Relaxed structures: Fm-3m MgO(100) on I4/mmm Sr4P2O(001)

5 cells of MgO(100) on 2 of Sr4P2O(001), with [031] along [1-10]; the film is strained by +2.5% and +2.5% in the plane and −1.1% along its normal. The learned potential PET-MAD placed the film on the substrate, for up to three pairs of terminations. DFT then relaxed up to 6 Å on each side of the interface, with the rest of the substrate held and the rest of the film rigid, and the same atoms of each slab alone.

The strained slab of Fm-3m MgO(100) alone (45 Mg and 45 O atoms), relaxed in r2SCAN+rVV10:
90
Lattice="4.796 4.796 0 -4.796 4.796 0 0 0 30.24" pbc="T T F"
O -0.003 2.385 6.811
O -2.88 3.344 6.811
O 3.834 4.303 6.811
O 0.957 5.263 6.811
O -1.921 6.222 6.811
Mg 1.916 3.344 6.854
Mg -0.962 4.303 6.854
Mg -3.839 5.263 6.854
Mg 2.875 6.222 6.854
Mg -0.002 7.181 6.854
Mg -0.003 2.385 8.903
Mg -2.88 3.344 8.903
O 1.916 3.344 8.911
O -0.962 4.303 8.911
Mg 3.834 4.303 8.903
O -3.839 5.263 8.911
Mg 0.957 5.263 8.903
Mg -1.921 6.222 8.903
O 2.875 6.222 8.911
O -0.002 7.181 8.911
O -0.002 2.385 10.979
O -2.88 3.344 10.979
Mg 1.916 3.344 10.98
Mg -0.962 4.303 10.98
O 3.834 4.303 10.979
Mg -3.839 5.262 10.98
O 0.957 5.262 10.979
O -1.921 6.222 10.979
Mg 2.875 6.222 10.98
Mg -0.002 7.181 10.98
Mg -0.002 2.385 13.051
Mg -2.88 3.344 13.051
O 1.916 3.344 13.051
O -0.961 4.303 13.051
Mg 3.834 4.303 13.051
O -3.839 5.262 13.051
Mg 0.957 5.262 13.051
Mg -1.921 6.221 13.051
O 2.875 6.221 13.051
O -0.002 7.181 13.051
O -0.002 2.385 15.12
O -2.88 3.344 15.12
Mg 1.916 3.344 15.12
Mg -0.961 4.303 15.12
O 3.834 4.303 15.12
Mg -3.839 5.262 15.12
O 0.957 5.262 15.12
O -1.921 6.221 15.12
Mg 2.875 6.221 15.12
Mg -0.002 7.181 15.12
Mg -0.002 2.385 17.189
Mg -2.88 3.344 17.189
O 1.916 3.344 17.189
O -0.961 4.303 17.189
Mg 3.834 4.303 17.189
O -3.839 5.262 17.189
Mg 0.957 5.262 17.189
Mg -1.921 6.221 17.189
O 2.875 6.221 17.189
O -0.002 7.181 17.189
O -0.004 2.384 19.246
O -2.882 3.344 19.246
O 3.833 4.303 19.246
O 0.955 5.262 19.246
O -1.923 6.221 19.246
Mg 1.913 3.344 19.261
Mg -0.964 4.303 19.261
Mg -3.842 5.263 19.261
Mg 2.873 6.222 19.261
Mg -0.005 7.181 19.261
Mg -0.003 2.386 21.332
Mg -2.88 3.346 21.332
O 1.913 3.344 21.314
O -0.964 4.303 21.314
Mg 3.834 4.305 21.332
O -3.842 5.263 21.314
Mg 0.956 5.264 21.332
Mg -1.921 6.223 21.332
O 2.872 6.222 21.314
O -0.005 7.181 21.314
O -0.004 2.386 23.415
O -2.881 3.345 23.415
Mg 1.915 3.345 23.393
Mg -0.963 4.304 23.393
O 3.833 4.304 23.415
Mg -3.84 5.264 23.393
O 0.955 5.263 23.415
O -1.922 6.223 23.415
Mg 2.874 6.223 23.393
Mg -0.003 7.182 23.393
